Relaxed structures from a DFT study of interstitial H near the interface of amorphous Al2O3 on amorphous SiO2

They can include metastable forms and reference structures, such as a clean host or a free molecule. Learned potentials proposed many of the starting structures, and made any amorphous part.

A periodic cell (Al52HO148Si35, net moment 1 μB), relaxed in r2SCAN:
236
Lattice="11 0 0 0 11 0 0 0 24.3453" pbc="T T T"
Al 2.448 8.448 0.067
Al 5.359 0.95 0.172
Al 2.554 2.917 0.154
O 2.918 6.266 0.198
Si 7.188 7.38 0.201
O 4.271 8.591 0.3
O 1.125 1.936 0.413
Si 8.961 5.119 0.414
O 4.104 2.143 0.543
Al 6.052 4.782 0.571
O 2.558 10.226 0.691
Al 1.076 0.183 0.791
Al 10.577 2.78 0.864
O 7.704 4.322 1.134
O 9.44 1.561 1.167
O 6.142 6.515 1.157
Al 9.895 7.742 1.231
O 8.134 8.302 1.196
O 9.597 6.017 1.648
O 1.915 7.95 1.692
O 5.184 0.162 1.774
O 2.678 3.739 1.774
Al 4.105 9.754 1.759
Al 2.421 6.26 1.915
O 5.478 4.091 2.065
Al 4.2 2.949 2.203
O 10.966 3.549 2.409
O 0.715 10.846 2.519
Al 8.528 1.276 2.564
O 10.567 8.529 2.585
O 5.706 8.565 2.686
Al 7.405 9.115 2.739
O 7.525 10.843 2.778
Al 5.46 6.806 2.876
Al 1.339 9.161 2.882
Al 7.154 4.107 2.995
Al 10.349 5.137 3.02
O 1.241 5.539 3.02
O 7.111 2.271 3.131
Al 1.558 3.681 3.22
O 3.73 6.439 3.155
O 3.14 9.772 3.246
Al 5.943 0.863 3.289
O 4.45 1.996 3.656
O 8.778 4.372 3.699
Al 0.362 0.855 3.922
O 9.645 1.354 3.944
O 1.688 1.997 3.914
O 6.388 5.638 3.89
O 8.361 8.353 3.981
O 10.154 6.275 4.331
Al 10.209 8.005 4.306
O 2.832 4.066 4.436
O 0.992 8.549 4.518
Al 3.013 5.778 4.74
O 5.554 10.799 4.681
Al 3.881 10.23 4.769
Al 3.187 2.329 5.009
Al 9.418 2.368 5.383
O 10.882 3.318 5.407
Al 9.104 5.202 5.35
O 0.265 10.892 5.456
O 3.013 0.523 5.635
Al 6.199 5.988 5.723
O 6.072 7.824 5.729
Al 7.864 8.237 5.693
O 3.556 8.768 5.714
O 4.369 5.809 5.836
O 7.986 6.416 6.034
Al 1.864 8.322 5.989
O 7.984 10.051 6.026
O 8.373 3.63 6.065
O 1.93 6.567 6.075
O 9.811 8.375 6.131
Al 6.499 10.981 6.229
Al 9.694 10.401 6.42
Al 1.595 0.145 6.603
O 6.52 1.623 6.612
O 9.498 1.223 6.71
O 3.499 2.981 6.709
O 10.27 5.476 6.732
O 6.044 4.542 6.896
Al 4.816 8.351 6.911
Al 10.935 3.914 7.027
Al 7.06 3.142 7.108
Al 4.304 4.599 7.248
O 5.647 9.883 7.252
O 1.638 9.507 7.37
Al 9.707 6.894 7.621
O 1.243 1.446 7.723
O 1.493 4.23 7.704
Al 1.765 5.949 7.764
O 10.059 10.466 8.187
Al 10.464 1.291 8.316
Al 2.48 2.818 8.252
O 3.455 5.911 8.319
O 10.083 3.093 8.38
O 0.413 6.973 8.432
O 8.647 8.12 8.5
O 3.978 8.773 8.548
O 8.68 5.713 8.741
O 7.283 3.313 8.929
O 4.199 3.684 8.996
Al 2.405 9.375 9.011
Al 5.636 9.658 9.012
Al 7.446 6.975 9.208
Al 8.83 9.708 9.2
Al 8.906 4.063 9.275
O 7.266 10.501 9.278
O 4.985 0.187 9.716
Al 5.78 3.698 9.833
O 6.162 8.129 9.879
O 1.898 2.719 9.951
O 2.372 10.841 9.991
Al 3.663 5.378 10.101
O 10.773 1.018 10.182
O 1.717 5.449 10.198
Al 0.657 6.878 10.185
O 1.853 8.211 10.328
O 5.568 5.342 10.405
Al 6.614 0.695 10.5
Al 1.522 1.225 10.807
O 9.403 9.867 10.833
O 9.627 4.135 10.871
O 8.233 1.269 10.972
O 5.873 2.481 11.137
O 7.739 6.7 11.06
Al 3.968 10.829 11.111
Si 9.577 0.414 11.2
O 3.937 6.866 11.178
O 10.332 7.248 11.191
Al 1.497 3.95 11.271
Al 5.799 7.019 11.27
O 3.258 4.152 11.744
Si 2.873 7.995 11.652
O 3.632 9.335 11.926
O 5.762 10.945 11.935
Si 8.971 7.171 11.985
O 3.031 0.983 12.082
O 0.882 2.368 12.193
O 7.484 4.068 12.396
Si 9.069 4.207 12.353
O 0.803 4.96 12.575
O 10.123 0.616 12.719
Si 6.331 2.993 12.656
O 1.945 7.39 12.829
O 5.997 7.703 12.88
O 9.236 5.77 13.018
O 8.559 8.244 13.103
Si 10.74 1.992 13.314
Si 3.603 4.012 13.338
O 9.695 3.212 13.417
O 5.209 3.875 13.418
Si 6.043 0.248 13.497
O 6.784 1.709 13.537
Si 1.549 5.979 13.548
Si 3.184 1.082 13.714
H 9.992 5.886 13.653
Si 7.078 8.415 13.819
O 3.029 2.661 14.051
O 2.92 5.278 14.116
O 6.865 10.02 14.109
O 4.602 0.479 14.195
O 2.074 0.185 14.46
O 0.389 6.353 14.647
O 0.11 1.745 14.859
O 7.152 7.745 15.288
Si 1.019 0.637 15.604
Si 10.903 6.527 16.193
O 0.192 10.386 16.157
O 10.316 8.008 16.45
O 9.713 5.46 16.459
O 1.794 1.308 16.826
Si 6.873 7.875 16.87
O 1.157 6.25 17.143
O 5.38 7.337 17.179
Si 10.673 9.352 17.284
O 7.085 9.452 17.31
O 8.162 1.208 17.645
O 7.757 6.758 17.643
O 1.721 3.745 17.653
Si 8.801 5.546 17.815
O 3.199 8.355 17.909
O 8.172 4.039 18.022
Si 1.872 2.224 18.134
O 9.437 9.977 18.088
Si 7.961 10.607 18.103
Si 1.87 5.255 18.192
O 3.421 5.713 18.191
Si 4.216 7.136 18.253
O 0.721 8.982 18.438
Si 8.013 2.533 18.647
O 3.312 1.994 18.84
O 9.764 6.101 18.999
Si 2.212 9.004 19.007
O 0.755 1.756 19.232
O 6.534 2.289 19.294
O 2.623 10.519 19.288
O 1.133 5.298 19.642
O 7.28 10.757 19.572
O 4.729 7.245 19.799
Si 3.341 0.798 19.939
O 9.074 2.439 19.889
Si 6.352 0.94 20.202
O 4.839 0.421 20.268
Si 10.705 5.767 20.282
O 2.359 8.098 20.34
Si 0.816 1.416 20.838
Si 3.702 7.508 21.043
O 9.778 4.712 21.072
O 2.407 1.262 21.201
O 0.017 0.102 21.295
Si 9.593 3.148 21.27
O 0.033 6.861 21.387
O 0.078 2.604 21.64
O 6.7 1.272 21.706
O 3.425 6.186 21.914
O 4.37 8.636 21.983
O 9.978 8.995 22.197
O 8.545 2.877 22.467
Si 0.079 7.879 22.636
Si 10.2 10.536 22.598
O 8.788 0.281 22.823
Si 7.758 1.517 22.888
O 1.595 8.356 22.932
O 2.565 4.024 23.212
Si 3.487 5.336 23.292
Si 5.115 9.103 23.311
O 6.53 8.307 23.439
O 5.199 10.673 23.389
O 5.026 4.89 23.576
O 8.082 6.195 23.858
O 0.003 10.54 23.981
O 10.567 7.337 24.067
O 6.879 1.722 24.222
O 10.083 4.149 24.225

A periodic cell (Al52HO148Si35, charge -1), relaxed in r2SCAN:
236
Lattice="11 0 0 0 11 0 0 0 24.3453" pbc="T T T"
Al 2.411 8.381 0.043
Al 5.376 1.002 0.129
Al 2.517 2.919 0.128
O 2.888 6.35 0.185
Si 7.144 7.388 0.266
O 1.08 1.952 0.398
Si 8.918 5.125 0.404
O 4.221 8.686 0.358
O 4.075 2.141 0.504
Al 6.02 4.787 0.563
O 2.419 10.28 0.6
Al 0.929 0.205 0.759
Al 10.532 2.777 0.852
O 7.672 4.329 1.143
O 9.437 1.527 1.194
O 6.076 6.513 1.184
Al 9.86 7.748 1.234
O 8.099 8.271 1.284
O 9.585 6.015 1.629
Al 3.864 9.991 1.61
O 5.161 0.181 1.738
O 1.873 7.967 1.692
O 2.663 3.712 1.763
Al 2.401 6.284 1.929
O 5.459 4.07 2.056
Al 4.184 2.924 2.175
O 10.933 3.512 2.408
O 0.643 10.817 2.501
Al 8.517 1.231 2.582
O 10.527 8.495 2.618
O 7.507 10.797 2.802
O 1.2 5.51 2.945
Al 5.442 6.736 2.921
Al 1.275 9.144 2.886
Al 7.419 9.053 2.858
Al 7.149 4.074 2.987
Al 10.336 5.119 2.984
O 5.807 8.426 2.975
O 7.099 2.238 3.115
Al 1.533 3.652 3.187
O 3.697 6.393 3.188
O 3.092 9.82 3.178
Al 5.936 0.832 3.274
O 4.431 1.966 3.629
O 8.775 4.357 3.675
Al 0.344 0.824 3.919
O 1.678 1.948 3.864
O 6.377 5.566 3.922
O 9.621 1.301 3.971
O 8.395 8.331 4.106
O 10.189 6.217 4.338
Al 10.212 7.944 4.344
O 2.76 4.024 4.441
O 1.006 8.479 4.522
Al 3.88 10.204 4.694
O 5.554 10.786 4.685
Al 3.034 5.707 4.793
Al 3.161 2.279 4.978
Al 9.148 5.127 5.343
Al 9.438 2.298 5.423
O 10.906 3.235 5.416
O 0.263 10.829 5.446
O 2.996 0.46 5.585
O 3.563 8.718 5.618
O 4.423 5.643 5.817
Al 6.236 5.873 5.755
Al 7.902 8.145 5.823
O 8.391 3.574 6.038
O 8.017 6.319 6.01
Al 1.875 8.242 5.994
O 7.975 9.969 6.129
O 2.007 6.508 6.167
O 6.116 7.659 6.17
O 9.86 8.292 6.186
Al 6.501 10.957 6.242
Al 9.706 10.348 6.438
Al 1.611 0.062 6.587
O 6.569 1.596 6.622
O 9.508 1.155 6.742
O 3.55 2.878 6.665
O 10.31 5.401 6.732
Al 4.723 8.427 6.901
Al 0.023 3.858 7.022
O 6.123 4.52 7.003
Al 7.139 3.099 7.148
Al 4.361 4.467 7.256
O 5.57 9.92 7.257
O 1.693 9.431 7.367
Al 9.831 6.825 7.641
O 1.29 1.369 7.696
O 1.592 4.147 7.679
Al 1.876 5.856 7.921
Al 2.556 2.709 8.244
O 10.128 10.395 8.178
Al 10.53 1.231 8.333
O 3.603 5.796 8.337
O 10.158 3.033 8.358
O 0.473 6.891 8.481
O 8.732 8.038 8.49
O 3.983 8.644 8.529
O 8.735 5.624 8.764
O 7.399 3.234 8.942
O 4.29 3.512 8.939
Al 5.687 9.521 9.003
Al 2.419 9.271 9.05
Al 8.915 9.633 9.2
Al 9.021 3.971 9.342
O 7.301 10.321 9.287
Al 7.736 6.916 9.421
O 6.215 7.847 9.64
O 5.022 0.007 9.734
Al 5.859 3.578 9.809
O 1.953 2.603 9.928
O 2.415 10.741 10.005
Al 3.752 5.26 10.136
O 1.79 5.357 10.092
O 10.838 0.946 10.165
Al 0.692 6.77 10.272
O 5.642 5.221 10.372
O 1.907 8.097 10.357
Al 6.652 0.563 10.496
Al 1.587 1.13 10.837
O 9.503 9.779 10.807
O 8.291 1.138 10.883
O 9.886 4.084 10.858
O 5.938 2.315 11.059
Si 9.646 0.324 11.18
Al 1.55 3.849 11.238
O 7.777 6.662 11.15
O 4.005 6.765 11.176
O 10.306 7.176 11.153
Al 4.023 10.71 11.16
Al 5.865 6.901 11.256
O 3.375 4.029 11.605
Si 2.916 7.864 11.708
O 3.687 9.207 11.932
O 5.809 10.846 11.941
O 3.068 0.845 12.123
O 7.672 3.88 12.102
O 0.958 2.261 12.193
Si 9.065 6.998 12.15
Si 9.247 4.21 12.349
Si 6.51 2.885 12.531
O 0.969 4.877 12.524
O 10.181 0.522 12.687
O 1.963 7.27 12.85
O 6.035 7.713 12.81
O 9.289 5.663 13.026
O 8.595 8.186 13.121
O 5.398 3.808 13.245
Si 3.791 3.948 13.203
Si 10.79 1.898 13.307
O 9.75 3.102 13.373
Si 6.133 0.196 13.492
O 6.919 1.629 13.461
Si 1.678 5.811 13.628
Si 3.27 1.04 13.754
Si 7.119 8.372 13.807
O 3.214 5.254 13.921
O 3.189 2.639 13.964
O 6.964 9.986 14.091
O 4.708 0.452 14.2
O 2.201 0.204 14.609
O 0.116 1.608 14.842
H 10.611 7.665 14.764
O 0.857 5.829 14.958
O 7.072 7.753 15.29
Si 1.061 0.62 15.7
Si 10.81 6.799 15.958
O 9.628 5.671 16.345
O 0.322 10.351 16.319
O 10.01 8.124 16.846
O 1.726 1.488 16.862
Si 6.84 7.995 16.871
O 0.928 6.616 17.222
O 5.288 7.625 17.176
O 7.144 9.578 17.269
Si 10.58 9.448 17.477
O 8.024 1.39 17.593
O 1.584 3.975 17.587
Si 8.768 5.71 17.704
O 7.599 6.828 17.681
O 8.13 4.181 17.919
O 3.106 8.587 17.988
Si 1.762 2.477 18.117
Si 1.706 5.527 18.07
O 3.289 5.936 18.052
Si 7.914 10.79 18.082
Si 4.109 7.329 18.208
O 9.44 10.342 18.202
Si 7.929 2.721 18.582
O 0.596 9.143 18.697
O 3.2 2.243 18.844
O 9.647 6.166 18.992
Si 2.122 9.193 19.111
O 0.664 1.993 19.244
O 6.458 2.497 19.278
O 2.516 10.73 19.339
O 7.149 10.935 19.52
O 1.089 5.471 19.601
O 4.64 7.309 19.769
Si 3.237 1.033 19.923
O 8.976 2.608 19.851
Si 6.254 1.135 20.149
O 4.735 0.646 20.24
Si 10.646 5.897 20.218
O 2.349 8.289 20.441
Si 0.732 1.567 20.822
Si 3.662 7.566 21.035
O 9.786 4.843 21.1
O 2.324 1.493 21.21
Si 9.497 3.296 21.233
O 0.024 0.186 21.259
O 10.957 6.999 21.336
O 6.583 1.412 21.682
O 10.92 2.657 21.688
O 3.365 6.232 21.904
O 4.38 8.605 22.05
O 9.884 9.104 22.153
O 8.406 3.068 22.418
Si 10.133 10.647 22.517
Si 10.975 7.977 22.598
O 8.751 0.461 22.694
Si 7.69 1.664 22.806
O 1.493 8.411 22.96
O 2.502 4.084 23.241
Si 3.439 5.384 23.274
Si 5.096 9.137 23.354
O 5.172 10.709 23.383
O 6.513 8.364 23.536
O 4.968 4.923 23.588
O 8.006 6.2 23.886
O 10.857 10.61 23.945
O 10.437 7.415 24.023
O 6.87 1.805 24.195
O 10.034 4.144 24.227

A periodic cell (Al52HO148Si35, charge -1), relaxed in r2SCAN:
236
Lattice="11 0 0 0 11 0 0 0 24.3453" pbc="T T T"
Al 2.373 8.455 0.064
Al 5.339 1.013 0.151
Al 2.481 2.925 0.155
O 2.863 6.35 0.223
Si 7.101 7.423 0.258
O 1.027 1.966 0.385
Si 8.873 5.162 0.43
O 4.184 8.708 0.368
O 4.059 2.177 0.517
Al 5.97 4.825 0.6
O 2.405 10.316 0.616
Al 0.894 0.225 0.783
Al 10.489 2.812 0.869
O 7.622 4.356 1.144
O 9.404 1.543 1.182
O 6.043 6.551 1.187
Al 9.813 7.783 1.256
O 8.055 8.329 1.252
O 9.517 6.057 1.658
O 1.832 8.022 1.699
Al 3.853 9.989 1.661
O 5.123 0.208 1.752
O 2.617 3.717 1.772
Al 2.354 6.341 1.952
O 5.407 4.124 2.092
Al 4.145 2.961 2.2
O 10.883 3.545 2.424
O 0.604 10.864 2.516
Al 8.48 1.268 2.582
O 10.479 8.543 2.631
O 7.47 10.836 2.804
O 1.143 5.547 2.925
Al 5.392 6.789 2.934
O 5.723 8.493 2.905
Al 7.356 9.094 2.854
Al 1.232 9.19 2.913
Al 7.105 4.119 3.017
Al 10.288 5.162 3.008
O 7.056 2.28 3.091
Al 1.492 3.698 3.194
O 3.647 6.447 3.207
O 3.038 9.863 3.205
Al 5.895 0.875 3.29
O 4.395 2.008 3.649
O 8.73 4.413 3.683
Al 0.302 0.885 3.936
O 1.643 2.002 3.869
O 6.345 5.633 3.934
O 9.576 1.352 3.969
O 8.303 8.3 4.072
O 2.721 4.084 4.439
O 10.163 6.248 4.378
Al 10.16 7.986 4.355
O 0.973 8.502 4.524
Al 3.824 10.254 4.723
O 5.502 10.8 4.663
Al 2.991 5.762 4.827
Al 3.119 2.341 4.999
Al 9.106 5.155 5.372
O 0.233 10.883 5.439
Al 9.382 2.298 5.46
O 10.863 3.207 5.502
O 2.961 0.528 5.605
O 3.52 8.763 5.641
O 4.388 5.705 5.827
Al 6.201 5.931 5.774
Al 7.883 8.197 5.823
O 8.343 3.602 6.025
Al 1.823 8.289 6.012
O 7.997 6.364 6.07
O 9.802 8.434 6.113
O 7.92 10.021 6.086
Al 6.466 0.012 6.207
O 1.946 6.551 6.178
O 6.085 7.714 6.167
Al 9.664 10.348 6.436
O 6.518 1.67 6.477
Al 1.558 0.137 6.588
O 3.488 2.959 6.684
O 9.45 1.148 6.765
O 10.232 5.374 6.784
Al 4.702 8.492 6.915
O 6.086 4.576 7.002
Al 7.083 3.131 7.135
Al 10.903 3.817 7.131
O 5.545 9.992 7.241
Al 4.325 4.532 7.28
O 1.657 9.505 7.361
O 1.222 1.427 7.707
O 1.486 4.189 7.719
Al 9.701 6.676 7.793
Al 1.786 5.894 7.934
O 10.083 10.383 8.192
Al 2.49 2.782 8.255
O 3.526 5.856 8.319
Al 10.464 1.219 8.374
O 10.021 2.993 8.465
O 0.37 6.942 8.471
O 8.655 7.99 8.497
O 3.972 8.747 8.537
O 7.293 3.184 8.899
O 8.673 5.551 8.928
O 4.243 3.597 8.968
Al 2.419 9.407 9.015
Al 5.696 9.64 8.992
Al 8.876 9.607 9.211
O 7.313 10.387 9.272
Al 7.611 6.881 9.433
Al 8.891 3.853 9.615
O 6.169 7.937 9.633
O 5.071 0.188 9.664
Al 5.829 3.628 9.848
O 1.878 2.72 9.921
O 2.475 10.879 9.95
Al 3.701 5.317 10.109
O 1.732 5.508 10.09
O 10.909 0.899 10.185
Al 0.644 6.91 10.239
O 5.639 5.333 10.302
O 1.86 8.238 10.296
Al 6.703 0.736 10.464
Al 1.632 1.235 10.824
O 8.405 1.2 10.769
O 10.341 4.148 10.84
O 9.47 9.773 10.825
O 6.046 2.435 11.125
O 3.973 6.859 11.118
Al 4.089 10.85 11.08
Si 9.687 0.318 11.169
Al 1.314 3.989 11.175
O 7.719 6.791 11.175
Al 5.808 7.006 11.242
O 10.286 7.25 11.187
O 8.024 3.879 11.393
O 3.252 4.182 11.562
Si 2.919 8.002 11.595
O 3.709 9.331 11.82
O 5.875 10.89 11.865
O 3.16 1.006 12.034
Si 9.021 7.059 12.146
O 0.982 2.29 12.217
Si 9.426 4.27 12.221
Si 6.784 3.17 12.607
O 0.937 4.966 12.628
O 10.174 0.532 12.7
O 1.979 7.421 12.758
O 5.98 7.809 12.803
O 5.411 4.052 12.998
O 9.261 5.682 12.962
Si 3.812 4.098 13.099
O 8.585 8.188 13.206
Si 10.793 1.921 13.277
O 9.763 3.137 13.292
Si 6.194 0.3 13.404
O 7 1.692 13.37
Si 1.718 5.997 13.546
H 7.563 3.908 13.623
Si 3.361 1.193 13.653
Si 7.072 8.443 13.794
O 3.295 2.78 13.924
O 3.19 5.372 13.921
O 4.763 0.555 14.124
O 6.954 10.053 14.075
O 2.247 0.329 14.445
O 0.131 1.695 14.836
O 0.802 6.391 14.808
O 6.988 7.769 15.267
Si 1.132 0.667 15.562
O 0.389 10.355 16.104
Si 0.051 6.541 16.204
O 10.394 8.013 16.4
O 9.866 5.457 16.454
O 1.834 1.377 16.81
Si 6.881 7.873 16.858
Si 10.743 9.369 17.203
O 5.437 7.299 17.314
O 7.106 9.45 17.313
O 1.167 6.341 17.35
O 7.854 6.773 17.541
O 8.175 1.237 17.583
O 1.719 3.791 17.703
Si 8.886 5.559 17.75
O 3.225 8.341 17.942
O 9.486 10.043 17.944
O 8.225 4.059 17.961
Si 7.998 10.632 18.038
Si 1.881 2.258 18.133
Si 1.879 5.276 18.304
O 3.442 5.71 18.334
Si 4.238 7.135 18.34
O 0.72 9.019 18.432
Si 8.035 2.56 18.579
O 3.315 2.028 18.857
O 9.774 6.095 19.007
Si 2.207 9.012 18.994
O 0.765 1.74 19.215
O 6.549 2.321 19.224
O 2.639 10.525 19.262
O 7.34 10.805 19.528
O 9.076 2.45 19.846
O 1.13 5.25 19.753
Si 3.353 0.801 19.916
O 4.716 7.302 19.897
Si 6.368 0.971 20.13
O 4.864 0.417 20.192
Si 10.679 5.754 20.306
O 2.312 8.127 20.351
Si 0.82 1.417 20.82
O 9.723 4.715 21.086
Si 3.636 7.548 21.09
O 2.409 1.237 21.191
Si 9.593 3.143 21.233
O 10.982 0.131 21.301
O 10.984 6.842 21.427
O 6.651 1.34 21.647
O 0.094 2.632 21.594
O 3.347 6.219 21.946
O 4.257 8.671 22.069
O 9.924 8.998 22.131
O 8.574 2.839 22.445
Si 0.005 7.895 22.637
Si 10.119 10.534 22.556
O 8.683 0.239 22.755
Si 7.715 1.522 22.832
O 1.518 8.378 22.935
O 2.47 4.081 23.256
Si 3.406 5.38 23.326
Si 5.038 9.165 23.361
O 5.136 10.735 23.38
O 6.442 8.357 23.499
O 4.94 4.92 23.608
O 7.988 6.244 23.889
O 10.858 10.533 23.974
O 10.474 7.405 24.082
O 6.859 1.755 24.177
O 9.988 4.185 24.242

A periodic cell (Al52HO148Si35, charge +1), relaxed in r2SCAN:
236
Lattice="11 0 0 0 11 0 0 0 24.3453" pbc="T T T"
Al 2.373 8.43 0.036
Al 5.345 1.017 0.124
Al 2.48 2.916 0.14
O 2.866 6.35 0.199
Si 7.111 7.427 0.244
O 1.019 1.96 0.343
O 4.177 8.732 0.329
Si 8.88 5.166 0.416
O 4.058 2.169 0.499
Al 5.978 4.825 0.588
O 2.361 10.309 0.583
Al 0.85 0.224 0.75
Al 10.495 2.82 0.84
O 7.632 4.361 1.14
O 9.422 1.541 1.165
O 6.05 6.554 1.172
Al 9.836 7.773 1.226
O 8.078 8.322 1.239
O 9.534 6.051 1.644
Al 3.818 10.026 1.604
O 5.128 0.202 1.724
O 1.854 8.014 1.685
O 2.616 3.703 1.763
Al 2.369 6.331 1.933
O 5.416 4.117 2.078
Al 4.152 2.955 2.179
O 10.9 3.55 2.394
O 0.6 10.873 2.498
Al 8.496 1.277 2.566
O 10.504 8.538 2.595
Al 7.397 9.105 2.826
O 7.482 10.847 2.775
O 1.174 5.545 2.945
Al 5.421 6.789 2.915
O 5.784 8.479 2.94
Al 1.242 9.201 2.871
Al 7.116 4.119 3.002
Al 10.305 5.156 2.992
O 7.072 2.282 3.095
Al 1.5 3.69 3.194
O 3.675 6.448 3.177
O 3.052 9.885 3.174
Al 5.915 0.87 3.256
O 4.402 1.993 3.628
O 8.745 4.392 3.69
Al 0.308 0.88 3.92
O 1.644 2.001 3.89
O 6.355 5.625 3.927
O 9.588 1.366 3.965
O 8.371 8.393 4.083
O 10.155 6.275 4.328
Al 10.182 8.004 4.329
O 2.754 4.075 4.429
O 0.963 8.561 4.509
Al 3.852 10.292 4.682
O 5.538 10.837 4.675
Al 3.022 5.762 4.768
Al 3.144 2.344 4.988
Al 9.118 5.197 5.347
Al 9.398 2.377 5.411
O 10.867 3.318 5.414
O 0.234 10.903 5.455
O 2.983 0.54 5.601
O 3.548 8.809 5.615
O 4.394 5.714 5.818
Al 6.21 5.948 5.761
Al 7.871 8.224 5.794
O 7.993 6.398 6.018
Al 1.86 8.337 5.961
O 8.367 3.655 6.066
O 1.978 6.595 6.106
O 7.962 10.046 6.109
Al 6.49 0.039 6.221
O 6.09 7.738 6.153
O 9.826 8.353 6.185
Al 9.683 10.43 6.443
Al 1.583 0.158 6.585
O 6.54 1.678 6.607
O 9.482 1.239 6.744
O 3.516 2.969 6.689
O 10.29 5.484 6.729
Al 4.715 8.529 6.892
Al 10.97 3.93 7.027
O 6.09 4.606 7.032
Al 7.099 3.175 7.157
Al 4.326 4.558 7.263
O 1.674 9.517 7.347
O 5.589 10.001 7.26
Al 9.805 6.923 7.603
O 1.257 1.458 7.71
O 1.537 4.242 7.689
Al 1.828 5.957 7.812
Al 2.504 2.812 8.248
O 10.114 10.483 8.191
Al 10.495 1.315 8.333
O 3.526 5.889 8.33
O 10.124 3.112 8.386
O 0.457 6.975 8.451
O 8.761 8.12 8.534
O 3.986 8.754 8.532
O 8.71 5.695 8.762
O 7.349 3.295 8.965
O 4.233 3.634 8.986
Al 2.413 9.389 9.005
Al 5.699 9.615 8.999
Al 8.927 9.716 9.234
Al 8.971 4.046 9.345
O 7.313 10.396 9.327
Al 7.739 6.998 9.417
O 6.217 7.922 9.637
O 5.044 0.131 9.711
Al 5.817 3.653 9.834
O 1.913 2.733 9.943
O 2.412 10.862 9.966
Al 3.704 5.338 10.116
O 10.816 1.037 10.188
O 1.744 5.458 10.193
Al 0.67 6.883 10.224
O 1.879 8.219 10.309
O 5.611 5.292 10.406
Al 6.656 0.652 10.508
Al 1.563 1.241 10.807
O 8.275 1.244 10.928
O 9.761 4.157 10.908
O 9.501 9.875 10.854
O 5.899 2.414 11.117
O 3.991 6.871 11.119
Al 4.007 10.836 11.095
Si 9.629 0.426 11.212
O 7.783 6.738 11.156
Al 5.846 6.968 11.221
O 10.332 7.236 11.217
Al 1.507 3.96 11.274
Si 2.927 7.993 11.609
O 3.309 4.15 11.698
O 3.683 9.333 11.877
O 5.804 10.915 11.941
O 3.075 0.995 12.056
O 0.921 2.373 12.201
Si 9.052 7.076 12.16
O 7.578 3.983 12.277
Si 9.156 4.293 12.396
Si 6.417 2.954 12.61
O 0.895 4.952 12.623
O 10.141 0.649 12.735
O 2.01 7.391 12.784
O 6.007 7.757 12.796
O 9.243 5.752 13.094
O 8.583 8.249 13.167
Si 10.769 2.024 13.322
Si 3.694 4.014 13.287
O 5.298 3.856 13.358
Si 6.075 0.239 13.5
O 6.843 1.684 13.525
O 9.735 3.241 13.461
Si 1.671 5.987 13.539
Si 3.222 1.101 13.687
Si 7.075 8.415 13.793
O 3.09 2.683 14.016
O 3.074 5.307 14.06
O 6.872 10.009 14.14
O 4.63 0.49 14.184
O 2.094 0.195 14.403
O 0.699 6.423 14.764
O 0.147 1.768 14.87
O 7.046 7.707 15.262
H 9.469 5.065 15.545
Si 1.061 0.639 15.566
O 0.214 10.402 16.14
Si 0.1 6.626 16.2
O 9.799 5.466 16.371
O 10.357 8.01 16.47
O 1.887 1.29 16.77
Si 6.834 7.844 16.844
O 1.116 6.228 17.337
O 5.4 7.228 17.256
O 7.056 9.405 17.317
Si 10.683 9.395 17.276
O 7.817 6.734 17.549
O 8.148 1.175 17.569
O 1.636 3.696 17.685
Si 8.784 5.512 17.822
O 8.205 3.998 17.873
O 3.152 8.21 17.871
Si 1.857 2.159 18.107
O 9.411 9.964 18.057
Si 7.933 10.586 18.073
Si 1.869 5.167 18.295
O 3.424 5.604 18.268
Si 4.2 7.045 18.293
O 0.724 9.036 18.435
Si 8.005 2.496 18.561
O 3.273 2.006 18.875
O 9.825 6.005 18.926
Si 2.232 8.972 18.955
O 0.725 1.571 19.133
O 2.763 10.462 19.134
O 6.514 2.305 19.182
O 7.264 10.794 19.541
O 1.133 5.194 19.742
O 9.057 2.448 19.804
O 4.69 7.237 19.836
Si 3.332 0.748 19.903
Si 6.332 0.992 20.151
O 4.837 0.449 20.273
Si 10.69 5.701 20.304
O 2.329 8.123 20.328
Si 0.763 1.349 20.762
O 9.668 4.697 21.043
Si 3.652 7.529 21.066
O 2.328 1.08 21.15
Si 9.619 3.111 21.197
O 10.81 0.181 21.302
O 0.167 2.687 21.433
O 10.986 6.816 21.385
O 6.681 1.433 21.628
O 3.352 6.208 21.924
O 4.309 8.655 22.015
O 9.924 8.956 22.094
O 8.717 2.704 22.459
Si 0.017 7.871 22.609
Si 10.031 10.488 22.563
O 8.556 0.102 22.794
Si 7.725 1.481 22.845
O 1.529 8.36 22.896
O 2.475 4.075 23.241
Si 3.415 5.371 23.309
Si 5.052 9.172 23.328
O 5.149 10.745 23.339
O 6.454 8.368 23.492
O 4.948 4.918 23.594
O 7.995 6.246 23.875
O 10.806 10.505 23.959
O 10.497 7.375 24.053
O 6.863 1.775 24.172
O 9.989 4.19 24.213
